Relaxed point defects in Th2NiN3 (Immm)

Each is one defect in a periodic cell, named by the atoms that it adds and removes. Nearby atoms may have rearranged, and its site needn't be the most stable one. Unless it was free, the lattice is the bulk crystal's, which may come from another functional.

One N vacancy (N35Ni12Th24, net moment 0.2 μB), relaxed in r2SCAN:
71
Lattice="5.7804 -5.2815 6.2954 -5.7804 -5.2815 6.2954 -23.1218 -3.5211 -12.5908" pbc="T T T"
N -21.195 -5.293 -8.404
Th -23.13 -7.044 -8.072
Th -19.26 -7.044 -8.072
N -19.265 -5.261 -6.315
Ni -17.342 -5.257 -6.312
N -15.415 -5.198 -6.318
Th -19.259 -7.035 -4.54
Th -15.415 -7.021 -4.548
Th -11.553 -3.514 -4.506
N -25.158 -8.81 -4.287
N -21.195 -8.802 -4.257
N -17.232 -8.81 -4.287
N -17.341 -5.268 -4.237
N -13.488 -5.268 -4.237
N -15.415 -7.03 -2.181
N -23.129 -10.549 -2.09
N -19.261 -10.549 -2.09
N -19.257 -7.045 -2.129
N -11.572 -7.045 -2.129
N -7.707 -3.534 -2.058
Th -21.195 -12.293 -1.784
Th -21.195 -8.781 -1.811
Th -17.324 -8.792 -1.814
Th -13.505 -8.792 -1.814
Th -13.496 -5.288 -1.789
Th -9.634 -5.295 -1.789
Th -5.79 -1.767 -1.755
Ni -19.267 -10.538 -0.017
N -17.345 -10.543 -0.019
Ni -15.415 -10.549 -0.011
N -17.339 -7.042 0
Ni -15.415 -7.042 0
N -13.49 -7.042 0
Ni -11.567 -7.042 0
N -9.634 -7.042 0
Ni -7.701 -7.042 0
Ni -7.706 -3.546 0.017
N -5.784 -3.541 0.019
Ni -3.854 -3.535 0.011
Th -17.351 -12.317 1.755
Th -13.496 -8.796 1.789
Th -9.634 -8.789 1.789
Th -9.634 -5.303 1.811
Th -5.763 -5.292 1.814
Th -1.944 -5.292 1.814
Th -1.918 -1.758 1.776
N -15.415 -10.564 2.064
N -11.572 -7.039 2.129
N -7.697 -7.039 2.129
N -3.854 -3.509 2.108
N -0.007 -3.535 2.09
N -3.854 -7.054 2.181
N -9.634 -8.802 4.231
N -5.78 -8.816 4.237
N -5.671 -5.274 4.287
N -2.037 -5.274 4.287
N 1.927 -5.282 4.257
Th -11.553 -10.57 4.506
Th -3.854 -7.063 4.548
Th -7.698 -7.049 4.54
N -3.854 -8.886 6.318
N -7.704 -8.823 6.314
Ni -5.781 -8.827 6.312
Ni -5.682 -5.281 6.295
Ni -2.025 -5.281 6.295
N 0.005 -5.281 6.295
Ni 1.927 -5.281 6.295
N 3.848 -5.281 6.295
Th -3.854 -7.072 8.079
Th -0.009 -7.04 8.072
N -1.92 -8.817 8.385
